Relaxed surfaces of AlTi3YCa3O12 (Pc)

Miller indices refer to the conventional cell with roughly a = 9.3 Å, b = 5.5 Å, c = 9.3 Å, beta = 109.8°. A slab's termination, or an adsorbate's site, needn't be the most stable one. Unless it was free, the lattice is the bulk crystal's, which may come from another functional.

A (010) slab (4 Al, 12 Ca, 48 O, 12 Ti and 4 Y atoms), relaxed in r2SCAN:
80
Lattice="9.2364 0 0 3.1165 8.6999 0 0 0 25.7824" pbc="T T F"
O 2.396 2.884 7.848
O 8.671 0.849 7.881
O 5.644 5.262 7.878
O 8.663 7.386 7.957
O 8.987 3.615 8.519
Ca 4.559 3.363 8.557
O 6.033 7.936 8.617
Y 10.669 7.73 8.689
Ti 1.602 4.106 8.821
O 3.119 5.327 8.763
Ca 7.75 5.513 8.841
Ti 7.897 2.077 8.93
Ti 4.848 6.493 8.875
O 6.3 0.903 9.019
Ca 1.559 1.001 8.956
Al 7.764 8.546 8.992
O 3.902 1.412 9.844
O 3.487 7.717 9.843
O 6.555 3.385 9.853
O 10.037 5.858 9.885
O 1.897 3.297 10.439
O 8.636 1.495 10.483
O 5.5 5.911 10.496
O 8.022 7.694 10.57
Ca 3.049 5.538 11.225
O 1.793 0.692 11.445
Ca 6.147 1.077 11.368
O 7.953 5.101 11.427
Ti 3.145 2.066 11.45
Ti 6.225 4.253 11.456
Ti 9.25 6.472 11.482
O 10.635 7.952 11.542
Al 3.172 8.67 11.454
O 4.377 3.596 11.55
Ca 9.294 3.221 11.89
Y 6.233 7.564 11.959
O 6.805 2.919 12.643
O 3.77 7.291 12.609
O 4.188 1.036 12.659
O 10.418 5.493 12.67
O 8.806 1.036 13.124
O 2.187 2.919 13.139
O 5.8 5.493 13.113
O 8.388 7.291 13.173
Y 10.851 7.564 13.823
Ca 4.676 3.221 13.892
O 8.995 3.596 14.232
O 6.016 7.952 14.24
O 6.411 0.692 14.337
Ti 7.764 2.066 14.332
Ti 1.606 4.253 14.326
Ti 4.632 6.472 14.3
Al 7.79 8.67 14.328
Ca 1.529 1.077 14.414
O 3.335 5.101 14.355
Ca 7.667 5.538 14.557
O 3.403 7.694 15.213
O 4.018 1.495 15.3
O 6.515 3.297 15.344
O 10.118 5.911 15.286
O 8.52 1.412 15.938
O 1.937 3.385 15.929
O 5.419 5.858 15.898
O 8.105 7.717 15.939
O 1.682 0.903 16.764
Ca 6.178 1.001 16.826
Al 3.146 8.546 16.791
Ti 3.279 2.077 16.852
Ca 3.132 5.513 16.942
Ti 9.466 6.493 16.907
Ti 6.22 4.106 16.962
O 7.737 5.327 17.02
Y 6.051 7.73 17.094
Ca 9.177 3.363 17.226
O 10.651 7.936 17.165
O 4.369 3.615 17.264
O 4.044 7.386 17.826
O 4.053 0.849 17.901
O 7.014 2.884 17.935
O 10.262 5.262 17.904

A (010) slab (4 Al, 12 Ca, 48 O, 12 Ti and 4 Y atoms), relaxed in r2SCAN:
80
Lattice="9.2364 0 0 3.1165 8.6999 0 0 0 25.7004" pbc="T T F"
O 8.384 1.356 7.845
O 2.078 3.448 7.826
O 5.39 5.882 7.867
O 8.108 7.779 7.856
Ca 6.27 1.056 8.503
O 8.002 5.067 8.496
Ca 3.174 5.365 8.527
O 1.748 0.715 8.569
O 4.593 3.414 8.727
Ti 2.921 2.256 8.823
Ca 9.201 3.165 8.804
Ti 6.158 4.571 8.818
Ti 9.063 6.646 8.823
O 10.68 7.743 8.846
Al 9.183 0.186 8.867
Y 6.15 7.713 9.043
O 4.205 0.952 9.811
O 3.805 7.29 9.825
O 6.916 2.888 9.886
O 10.46 5.403 9.899
O 2.274 2.86 10.413
O 5.867 5.451 10.387
O 8.393 7.208 10.44
O 8.84 0.923 10.487
Ca 4.693 3.123 11.198
Y 10.841 7.597 11.165
O 9.07 3.558 11.377
Ti 10.758 4.378 11.438
O 5.971 7.95 11.351
Al 4.573 0.05 11.465
O 6.369 0.666 11.549
Ti 7.7 2.168 11.469
O 3.406 5.092 11.54
Ti 4.598 6.611 11.499
Ca 1.5 1.147 11.837
Ca 7.695 5.425 11.815
O 3.957 1.415 12.573
O 6.581 3.29 12.594
O 10.176 5.875 12.567
O 3.442 7.613 12.596
O 8.576 1.415 13.128
O 1.963 3.29 13.106
O 5.558 5.875 13.133
O 8.06 7.613 13.105
Ca 6.118 1.147 13.863
Ca 3.077 5.425 13.885
Al 9.191 0.05 14.236
O 1.75 0.666 14.151
Ti 3.082 2.168 14.231
O 8.024 5.092 14.161
Ti 9.217 6.611 14.201
O 4.452 3.558 14.323
Ti 6.139 4.378 14.263
O 10.589 7.95 14.349
Ca 9.311 3.123 14.503
Y 6.223 7.597 14.535
O 4.222 0.923 15.214
O 6.892 2.86 15.287
O 10.486 5.451 15.313
O 3.775 7.208 15.26
O 2.298 2.888 15.814
O 5.842 5.403 15.801
O 8.823 0.952 15.89
O 8.424 7.29 15.875
Y 10.768 7.713 16.657
Al 4.564 0.186 16.834
Ti 7.539 2.256 16.877
Ca 4.583 3.165 16.896
Ti 10.776 4.571 16.882
Ti 4.445 6.646 16.877
O 6.061 7.743 16.855
O 9.211 3.414 16.973
O 6.366 0.715 17.131
Ca 1.652 1.056 17.198
O 3.384 5.067 17.204
Ca 7.792 5.365 17.173
O 10.008 5.882 17.833
O 3.489 7.779 17.845
O 3.765 1.356 17.856
O 6.696 3.448 17.874

A (101) slab (4 Al, 12 Ca, 48 O, 12 Ti and 4 Y atoms), relaxed in r2SCAN with the first 32 atoms held:
80
Lattice="5.4251 0 0 0 15.109 0 0 0 25.5749" pbc="T T F"
O 1.228 5.632 11.066
O 1.254 13.223 11.063
Ca 3.844 1.902 11.446
Ti 1.381 7.536 11.438
Ca 3.85 9.432 11.422
Al 1.378 3.774 11.471
Y 4.376 5.64 11.524
Ti 1.356 11.345 11.525
Ti 1.392 0.004 11.552
Ca 4.31 13.246 11.551
O 1.461 1.931 11.937
O 1.468 9.422 11.899
O 2.953 4.116 12.525
O 2.969 7.188 12.518
O 2.937 11.644 12.569
O 2.941 14.815 12.606
O 0.22 4.079 12.977
O 0.184 7.188 12.968
O 0.214 11.643 13.002
O 0.213 14.853 13.042
O 4.197 1.857 13.725
O 4.171 9.447 13.723
Ti 4.044 3.761 14.097
Ca 1.575 5.656 14.081
Ca 1.581 13.235 14.106
Al 4.047 15.107 14.13
Y 1.049 1.865 14.183
Ti 4.069 7.569 14.184
Ca 1.115 9.47 14.21
Ti 4.033 11.338 14.211
O 3.957 5.646 14.558
O 3.964 13.264 14.596
O 0.329 3.86 7.912
O 0.404 7.584 7.947
O 0.396 11.25 7.889
O 0.377 15.017 7.896
O 3.771 9.385 8.333
O 3.881 1.873 8.394
Y 1.511 9.349 8.548
Ca 1.496 1.911 8.645
Ti 4.319 0.06 8.828
Ca 1.494 5.678 8.768
Ti 4.289 11.248 8.812
Ca 1.528 13.216 8.813
O 3.882 13.154 8.798
Ti 4.296 3.745 8.905
Al 4.316 7.598 8.901
O 3.97 5.732 9.047
O 2.426 0.199 9.931
O 2.474 3.554 9.934
O 2.505 7.789 9.885
O 2.387 11.04 9.882
O 5.092 11.071 10.428
O 5.112 0.24 10.452
O 5.164 3.553 10.501
O 5.138 7.808 10.484
O 2.413 11.116 15.148
O 2.447 0.32 15.164
O 2.373 3.469 15.153
O 2.362 7.771 15.156
O 5.221 0.259 15.67
O 5.195 3.472 15.663
O 5.106 7.791 15.738
O 5.215 11.17 15.773
Al 1.587 11.301 16.733
Ti 1.587 0.046 16.763
Ti 1.607 3.738 16.814
O 1.161 5.646 16.816
Ca 4.255 5.695 16.82
Ti 1.604 7.669 16.815
O 1.105 13.211 16.797
Y 4.255 13.158 16.795
Ca 4.202 1.849 16.987
Ca 4.17 9.551 17.132
O 1.22 9.5 17.197
O 1.188 1.864 17.308
O 3.122 3.841 17.691
O 3.091 7.511 17.735
O 3.108 11.529 17.659
O 3.131 14.93 17.663

A (31-1) slab (8 Al, 24 Ca, 96 O, 24 Ti and 8 Y atoms), relaxed in r2SCAN with the first 64 atoms held:
160
Lattice="10.7118 0 0 0.2183 15.1928 0 0 0 25.7168" pbc="T T F"
O 4.792 8.553 10.994
O 4.69 0.915 11.104
Ca 7.237 0.801 11.409
Ca 7.354 8.419 11.383
O 10.595 8.546 11.438
Y 7.424 12.082 11.38
Ti 4.74 2.759 11.549
Ca 7.326 4.514 11.462
O 9.656 4.748 11.516
Ti 4.814 10.443 11.481
Ti 10.195 10.479 11.506
O 9.717 12.365 11.506
Al 10.232 14.221 11.51
Al 4.898 14.251 11.531
O 10.458 0.92 11.568
Ca 2.108 1.119 11.631
Ti 10.132 2.81 11.585
Ti 4.793 6.601 11.56
Ti 10.15 6.602 11.56
Ca 2.219 8.728 11.598
Ca 2.215 4.855 11.7
Y 2.38 12.516 11.683
O 4.738 4.752 11.95
O 4.845 12.37 11.934
O 3.189 6.874 12.608
O 6.426 10.204 12.595
O 1.07 10.834 12.587
O 3.311 14.45 12.571
O 6.26 2.536 12.697
O 0.939 3.155 12.669
O 8.648 7.018 12.709
O 8.797 14.631 12.698
O 3.67 10.074 13.007
O 3.538 2.456 13.075
O 0.539 6.367 13.078
O 5.902 6.984 13.077
O 9.139 10.232 13.118
O 0.64 13.977 13.056
O 5.978 14.622 13.082
O 9.001 2.605 13.179
O 7.539 12.388 13.673
O 7.437 4.75 13.783
Y 9.954 0.724 14.059
Ca 9.984 4.636 14.088
Ca 10.074 8.348 14.14
Ca 10.102 12.254 14.061
O 2.63 12.381 14.116
O 1.535 1.007 14.184
Al 2.05 2.863 14.189
Al 7.427 2.893 14.21
O 2.494 4.755 14.247
Ti 7.487 6.594 14.228
O 1.692 8.583 14.195
Ti 2.185 10.437 14.239
Ti 7.541 10.436 14.238
Ti 2.231 14.314 14.185
Ti 7.562 14.278 14.16
Ca 4.856 4.954 14.31
Ti 2.168 6.645 14.263
Ca 4.967 12.562 14.277
Y 4.909 1.158 14.362
Ca 4.962 8.69 14.379
O 7.374 1.013 14.612
O 7.486 8.587 14.629
O 3.739 2.657 7.931
O 9.063 2.683 7.909
O 5.716 6.57 7.866
O 0.377 6.8 7.901
O 9.172 10.155 7.941
O 5.903 14.019 7.916
O 0.507 14.282 7.917
O 3.82 10.176 7.972
O 2.091 4.72 8.416
O 2.189 12.237 8.487
Ca 4.659 12.213 8.64
Ca 4.647 4.661 8.675
O 7.67 4.783 8.738
Ca 10.17 12.306 8.73
Ca 4.599 0.709 8.781
O 6.99 0.95 8.841
Ca 10.06 4.762 8.826
Y 4.728 8.437 8.764
O 7.031 8.623 8.848
Ti 7.617 2.729 8.894
Ti 2.267 2.82 8.91
Ti 1.853 6.538 8.876
Ti 7.219 6.597 8.867
Al 7.71 10.353 8.935
O 7.827 12.26 8.914
Ti 1.94 14.058 8.921
O 1.999 0.897 9.049
Ca 10.176 0.955 8.981
Y 10.293 8.655 8.953
Al 2.33 10.453 8.964
Ti 7.346 14.116 8.953
O 2.07 8.545 9.069
O 9.036 6.967 9.848
O 0.586 10.576 9.822
O 0.407 2.998 9.903
O 3.712 6.445 9.851
O 5.831 3.202 10.022
O 6.013 10.777 9.964
O 3.747 13.913 9.989
O 9.107 14.492 9.953
O 0.957 6.237 10.424
O 8.452 2.575 10.512
O 3.089 3.096 10.516
O 6.415 6.417 10.506
O 8.573 10.171 10.526
O 3.193 10.737 10.534
O 1.022 13.819 10.499
O 6.484 13.976 10.587
O 5.875 3.08 15.218
O 3.719 6.932 15.231
O 5.886 10.683 15.241
O 9.246 14.074 15.219
O 3.878 14.622 15.233
O 0.624 3.266 15.291
O 9.026 6.383 15.281
O 0.628 10.851 15.301
O 6.498 13.9 15.734
O 3.237 2.592 15.78
O 8.541 3.198 15.821
O 3.224 10.261 15.818
O 8.598 10.781 15.795
O 6.305 6.349 15.893
O 0.995 6.505 15.922
O 1.219 14.11 15.87
O 10.131 1.041 16.622
O 10.164 8.569 16.67
Ca 1.919 0.972 16.76
Ti 5.02 2.985 16.83
Ti 10.393 3.02 16.797
O 4.461 4.767 16.827
Al 4.585 6.715 16.803
Al 10.002 6.691 16.789
Ti 10.455 10.483 16.843
O 5.164 0.973 16.872
Ca 7.535 1.201 16.932
Y 2.173 4.785 16.852
Ca 2.11 8.439 16.908
O 5.055 8.522 16.942
Ti 5.107 10.484 16.892
Ca 2.216 12.28 16.913
Ti 10.07 14.228 16.855
Ti 4.699 14.339 16.878
Y 7.719 4.944 17.019
Ca 7.537 8.568 17.007
O 4.6 12.364 16.989
Ca 7.673 12.435 17.102
O 10.114 4.846 17.226
O 10.183 12.396 17.291
O 1.173 2.928 17.815
O 6.497 3.196 17.843
O 3.093 6.622 17.79
O 8.529 6.764 17.846
O 1.18 10.373 17.85
O 8.611 14.491 17.827
O 6.562 10.58 17.877
O 3.28 14.501 17.861

A (10-1) slab (4 Al, 12 Ca, 48 O, 12 Ti and 4 Y atoms), relaxed in r2SCAN with the first 32 atoms held:
80
Lattice="5.4251 0 0 0 10.6368 0 0 0 30.4673" pbc="T T F"
O 5.241 9.14 12.982
O 2.456 9.59 12.982
O 5.212 3.748 13.093
O 2.484 4.183 13.055
Ti 4.044 0.034 13.331
Al 1.378 2.66 13.346
Ti 4.033 5.238 13.354
Ti 1.356 7.924 13.363
O 0.22 1.154 13.65
O 2.953 1.605 13.687
O 0.214 6.447 13.659
O 2.937 6.88 13.66
Ca 1.575 0.048 15.226
Y 4.376 2.605 15.212
O 1.228 3.064 15.205
O 1.254 8.384 15.24
O 3.957 10.209 15.216
O 3.964 4.851 15.28
Ca 1.581 5.342 15.251
Ca 4.31 7.897 15.263
O 0.184 1.16 16.759
O 2.969 1.61 16.759
O 2.941 6.84 16.832
O 0.213 6.405 16.87
Ti 1.381 2.691 17.108
Al 4.047 5.317 17.123
Ti 1.392 7.895 17.131
Ti 4.069 10.581 17.14
O 5.205 3.811 17.427
O 5.211 9.104 17.437
O 2.488 9.537 17.438
O 2.472 4.262 17.464
O 1.133 8.434 7.616
O 3.92 10.268 7.68
Ca 1.634 10.606 7.893
Y 4.359 8.245 7.952
O 0.108 6.484 9.134
O 2.992 6.836 9.061
O 2.834 1.572 9.244
O 0.235 1.147 9.302
Ti 1.41 7.829 9.401
Al 4.054 0.159 9.468
Ti 4.065 5.289 9.724
Ti 1.37 2.575 9.763
O 5.175 9.146 9.818
O 2.476 9.526 9.812
O 5.299 3.874 9.887
O 2.568 4.176 9.908
O 4.192 0.398 11.367
O 4.164 5.803 11.436
O 1.472 7.57 11.371
Y 1.033 10.439 11.387
O 1.454 2.148 11.523
Ca 3.893 2.651 11.482
Ca 1.155 5.284 11.506
Ca 3.808 8.144 11.456
O 4.155 0.479 18.991
O 1.447 2.279 18.975
O 4.198 5.676 19.001
O 1.459 7.471 18.972
Ca 1.195 0.005 19.1
Ca 3.801 2.88 19.105
Y 1.016 5.157 19.095
Ca 3.909 7.926 19.083
O 5.344 9.178 20.567
O 2.584 9.416 20.57
O 5.236 3.843 20.675
O 2.452 4.213 20.657
Al 1.347 7.987 20.696
Ti 4.053 10.583 20.736
Ti 4.033 5.551 21.108
O 2.936 1.47 21.245
Ti 1.341 2.54 21.15
O 0.248 6.55 21.153
O 2.773 6.908 21.244
O 0.079 1.138 21.295
Ca 4.248 2.799 22.575
Ca 1.522 5.278 22.575
O 3.917 4.984 22.835
O 1.225 3.072 22.871

A (11-3) slab (8 Al, 24 Ca, 96 O, 24 Ti and 8 Y atoms), relaxed in r2SCAN with the first 64 atoms held:
160
Lattice="10.716 0 0 -0.2097 15.1929 0 0 0 25.7401" pbc="T T F"
O 0.495 4.798 11.113
O 0.52 12.427 11.141
Y 8.778 4.633 11.353
Ca 8.689 12.295 11.408
Ca 8.778 0.838 11.46
Ti 0.587 2.873 11.541
Ti 5.987 2.996 11.53
Al 5.918 6.697 11.536
Ti 0.588 6.75 11.531
Ca 8.641 8.422 11.458
Ti 0.56 10.542 11.494
Ti 5.841 14.347 11.532
O 6.415 1.009 11.562
O 5.516 4.834 11.551
Ca 3.192 5.04 11.646
O 6.294 8.583 11.565
Ti 5.815 10.504 11.565
O 5.302 12.388 11.558
Al 0.433 14.324 11.557
Ca 3.166 1.134 11.674
Ca 3.087 8.753 11.682
Y 3.005 12.664 11.656
O 0.61 0.993 12.046
O 0.516 8.609 11.998
O 2.19 3.156 12.602
O 9.651 6.346 12.643
O 2.145 10.785 12.631
O 4.189 14.573 12.634
O 7.502 3.337 12.735
O 4.393 7.05 12.69
O 7.33 10.911 12.713
O 9.627 14.026 12.664
O 1.735 6.371 13.044
O 1.619 13.95 13.005
O 4.833 2.613 13.114
O 10.161 3.216 13.121
O 6.952 6.535 13.132
O 4.733 10.168 13.148
O 10.079 10.826 13.112
O 6.884 14.112 13.145
O 8.699 1.07 13.818
O 8.464 8.634 13.791
Y 6.032 8.47 14.03
Ca 6.153 0.939 14.085
Ca 6.031 4.675 14.138
Ca 5.894 12.258 14.136
O 2.765 1.031 14.235
Ti 3.304 2.991 14.209
Al 8.613 2.967 14.235
O 3.669 4.846 14.24
Ti 8.557 6.709 14.218
Ti 3.24 6.833 14.207
O 2.77 8.671 14.229
Al 3.171 10.533 14.214
Ti 8.558 10.587 14.209
O 3.548 12.42 14.242
Ti 3.069 14.341 14.243
Ti 8.53 14.378 14.172
Y 0.468 1.307 14.334
Ca 0.445 8.877 14.324
Ca 0.42 4.971 14.351
Ca 0.341 12.589 14.36
O 8.58 4.83 14.724
O 8.485 12.446 14.675
O 10.331 2.677 7.915
O 5.001 2.942 7.885
O 1.574 6.511 7.909
O 6.894 6.572 7.904
O 10.194 10.308 7.852
O 6.799 14.149 7.893
O 1.374 14.174 7.931
O 4.819 10.508 7.972
O 3.115 0.997 8.438
O 3.163 8.594 8.537
Ca 0.677 8.527 8.63
Y 0.659 0.98 8.733
Ca 0.61 4.606 8.748
O 8.398 1.041 8.819
Ca 6.07 1.069 8.826
O 8.14 8.636 8.833
Ca 0.513 12.267 8.778
O 8.858 12.427 8.818
Ti 3.558 2.831 8.876
Al 8.858 2.827 8.938
O 8.937 4.774 8.908
Ti 8.321 6.613 8.912
Ti 3.036 6.763 8.896
Ti 8.764 10.448 8.88
Ca 5.627 12.405 8.908
Ti 2.877 14.321 8.931
Ti 8.236 14.262 8.873
Ca 5.786 4.884 8.967
Y 5.785 8.805 8.962
Al 3.344 10.433 9
O 3.287 4.743 9.051
O 3.107 12.346 9.148
O 4.707 14.486 9.846
O 1.661 2.585 9.933
O 7.142 3.184 9.947
O 4.878 6.904 9.886
O 1.642 10.257 9.891
O 6.911 10.73 9.901
O 10.126 7.084 9.971
O 10.081 14.694 10.005
O 4.466 2.523 10.422
O 9.685 2.7 10.534
O 7.493 6.374 10.539
O 2.17 6.948 10.511
O 4.325 10.112 10.462
O 9.624 10.297 10.493
O 7.402 14.003 10.496
O 2.027 14.539 10.536
O 7.048 2.706 15.224
O 1.638 3.216 15.219
O 10.189 6.992 15.233
O 6.873 10.245 15.188
O 1.62 10.837 15.249
O 10.148 14.591 15.17
O 4.805 7.121 15.261
O 4.622 14.758 15.3
O 9.766 2.595 15.71
O 9.666 10.169 15.747
O 4.351 2.8 15.875
O 2.086 6.493 15.868
O 7.461 6.975 15.86
O 4.21 10.403 15.888
O 2.002 14.038 15.866
O 7.35 14.609 15.856
O 6.043 4.92 16.679
Y 3.331 12.359 16.721
O 5.705 12.486 16.671
O 0.952 1.029 16.797
Ti 6.205 2.938 16.807
Al 5.713 6.826 16.796
Ti 6.062 10.459 16.826
Ti 0.734 10.688 16.839
O 0.138 12.461 16.829
Al 0.237 14.409 16.786
Ti 5.576 14.465 16.832
Ti 0.834 2.99 16.868
O 0.129 4.803 16.918
Ca 3.464 4.877 16.882
Y 8.531 5.005 16.945
Ti 0.343 6.847 16.853
Ca 3.281 1.029 16.99
Ca 3.274 8.497 16.971
O 0.796 8.646 17.046
Ca 8.499 12.708 17.04
Ca 8.649 1.064 17.092
Ca 8.442 8.733 17.119
O 5.982 8.642 17.208
O 5.993 1.112 17.346
O 7.713 3.172 17.812
O 4.297 6.675 17.823
O 9.523 6.827 17.849
O 7.526 10.767 17.793
O 4.076 14.204 17.811
O 2.267 3.121 17.855
O 2.181 10.861 17.862
O 9.566 14.528 17.853
